Relaxed surfaces of NiIrSb2 (Pnnm)

Miller indices refer to the conventional cell with roughly a = 5.3 Å, b = 6.9 Å, c = 4.0 Å. A slab's termination, or an adsorbate's site, needn't be the most stable one. Unless it was free, the lattice is the bulk crystal's, which may come from another functional.

A (010) slab (4 Ir, 4 Ni and 8 Sb atoms), relaxed in r2SCAN+rVV10:
16
Lattice="4.0616 0 0 0 5.2383 0 0 0 26.7398" pbc="T T F"
Sb 2.031 1.314 7.175
Ni 0 0.016 8.284
Ir 0 2.595 8.371
Sb 2.031 4.06 9.22
Sb 0 1.331 10.593
Ni 2.031 2.606 11.597
Ir 2.031 5.208 11.67
Sb 0 3.822 12.738
Sb 2.031 1.203 14.002
Ir 0 2.589 15.07
Ni 0 5.226 15.143
Sb 2.031 3.95 16.147
Sb 0 1.441 17.52
Ir 2.031 5.215 18.369
Ni 2.031 2.635 18.455
Sb 0 3.934 19.565

A (011) slab (6 Ir, 6 Ni and 12 Sb atoms), relaxed in r2SCAN+rVV10:
24
Lattice="5.2383 0 0 0 7.9668 0 0 0 23.7117" pbc="T T F"
Sb 3.853 3.841 7.303
Sb 4.005 7.825 7.303
Ni 2.574 1.853 8.457
Ir 5.175 1.905 8.512
Ni 0.045 5.836 8.457
Ir 2.682 5.888 8.512
Sb 1.309 3.88 9.489
Sb 1.31 7.864 9.489
Sb 3.839 1.799 10.707
Sb 4.019 5.782 10.707
Ni 0 3.825 11.856
Ir 2.619 3.825 11.856
Ir 0 7.809 11.856
Ni 2.619 7.809 11.856
Sb 1.219 1.869 13.005
Sb 1.4 5.852 13.005
Sb 3.929 3.771 14.223
Sb 3.928 7.754 14.223
Ir 2.556 1.763 15.2
Ir 0.063 5.746 15.2
Ni 5.193 1.815 15.255
Ni 2.664 5.798 15.255
Sb 1.385 3.809 16.409
Sb 1.234 7.793 16.409

A (120) slab (16 Ir, 16 Ni and 32 Sb atoms), relaxed in r2SCAN+rVV10:
64
Lattice="8.1232 0 0 0 12.5193 0 0 0 25.7908" pbc="T T F"
Ir 0.003 6.461 7.606
Sb 0.009 4.026 8.075
Sb 2.019 10.272 8.236
Sb 4.069 4.193 8.315
Sb 6.113 10.294 8.323
Sb 4.132 0.806 8.559
Sb 8.061 0.764 8.586
Ir 2.044 2.487 8.664
Sb 5.971 7.131 8.699
Ir 6.099 2.485 8.751
Sb 2.134 7.122 8.76
Ni 0.004 8.718 8.78
Ni 4.052 8.719 8.776
Ni 2.046 0.264 9.923
Ni 2.042 4.73 9.94
Ni 6.074 4.764 9.944
Ir 0.047 10.98 10.013
Ir 4.049 11.005 9.983
Sb 2.019 2.393 11.245
Sb 6.076 2.27 11.261
Sb 0.015 8.631 11.277
Sb 4.051 8.67 11.301
Ni 8.08 0.671 11.362
Ir 6.079 6.924 11.386
Ni 4.078 0.63 11.472
Sb 8.117 5.133 11.541
Ir 2.042 6.889 11.458
Sb 4.068 5.15 11.564
Sb 6.097 11.532 11.639
Sb 2.051 11.318 11.801
Ni 6.099 9.145 12.844
Ir 4.047 2.847 12.889
Ir 8.109 2.8 12.902
Ni 2.038 9.022 12.947
Sb 6.112 6.848 13.989
Sb 0.006 0.497 14.227
Sb 4.055 0.513 14.25
Sb 2.035 6.634 14.152
Ni 0.016 5.017 14.318
Ir 6.104 11.277 14.332
Ni 4.019 4.976 14.429
Ir 2.017 11.242 14.405
Sb 6.081 3.254 14.545
Sb 2.014 3.377 14.53
Sb 4.077 9.535 14.514
Sb 8.113 9.496 14.49
Ni 2.013 0.883 15.847
Ir 4.108 7.186 15.778
Ir 8.11 7.161 15.808
Ni 6.104 0.917 15.851
Ni 6.108 5.383 15.867
Ir 2.037 3.162 17.04
Ni 4.066 9.449 17.011
Ni 8.113 9.448 17.015
Sb 6.196 11.044 17.03
Ir 6.106 3.16 17.126
Sb 1.91 11.035 17.092
Sb 0.071 4.841 17.232
Sb 4 4.883 17.204
Sb 0.007 1.454 17.476
Sb 2.051 7.872 17.467
Sb 6.081 7.894 17.555
Sb 4.071 1.621 17.716
Ir 4.065 11.705 18.185

A (111) slab (16 Ir, 16 Ni and 32 Sb atoms), relaxed in r2SCAN+rVV10:
64
Lattice="7.9668 0 0 3.8254 12.5934 0 0 0 25.9472" pbc="T T F"
Ir 1.93 2.13 7.516
Sb 1.754 4.551 8.198
Sb 3.781 10.845 8.185
Sb 5.674 4.463 8.331
Sb 7.727 10.801 8.256
Sb 5.84 7.788 8.646
Ni 7.703 6.122 8.712
Sb 9.516 7.878 8.713
Ni 5.742 12.438 8.668
Sb 4.021 1.646 8.812
Ir 9.741 12.441 8.796
Sb 7.865 1.56 8.89
Ir 3.708 6.193 8.898
Ni 3.688 8.748 9.528
Ir 5.809 10.202 10.044
Ni 9.593 10.164 10.025
Ni 3.855 3.887 10.116
Ir 7.766 3.933 10.081
Sb 7.666 6.351 11.214
Sb 5.649 12.59 11.18
Ni 5.625 7.919 11.289
Sb 9.599 12.436 11.329
Sb 3.676 6.132 11.409
Ir 3.827 1.687 11.526
Ni 7.806 1.692 11.479
Ir 9.736 8.001 11.512
Sb 1.838 3.491 11.726
Sb 5.839 3.406 11.825
Sb 7.738 9.772 11.752
Sb 3.79 9.703 11.885
Ir 11.64 12.104 12.934
Ir 5.733 5.827 13.014
Ni 9.68 5.811 12.974
Ni 7.692 12.119 12.973
Sb 7.708 1.931 14.122
Sb 5.616 8.227 14.063
Sb 3.742 1.846 14.221
Sb 9.634 8.158 14.195
Ir 1.754 3.65 14.421
Ir 7.636 9.929 14.436
Ni 5.741 3.644 14.468
Sb 5.73 11.798 14.538
Sb 7.773 5.495 14.618
Ni 3.781 10.011 14.658
Sb 9.706 11.579 14.733
Sb 3.757 5.34 14.767
Ni 1.725 1.45 15.831
Ir 5.781 1.404 15.866
Ir 3.596 7.728 15.903
Ni 7.779 7.766 15.922
Ni 5.718 9.182 16.419
Ir 5.697 11.737 17.05
Sb 1.559 3.691 17.135
Sb 5.682 3.777 17.057
Ir 7.631 5.489 17.152
Sb 7.857 10.052 17.234
Ni 9.669 11.808 17.235
Ni 3.663 5.492 17.279
Sb 3.566 10.142 17.301
Sb 7.873 0.874 17.616
Sb 3.826 0.785 17.749
Sb 9.645 7.129 17.691
Sb 5.625 7.085 17.762
Ir 3.651 3.207 18.431
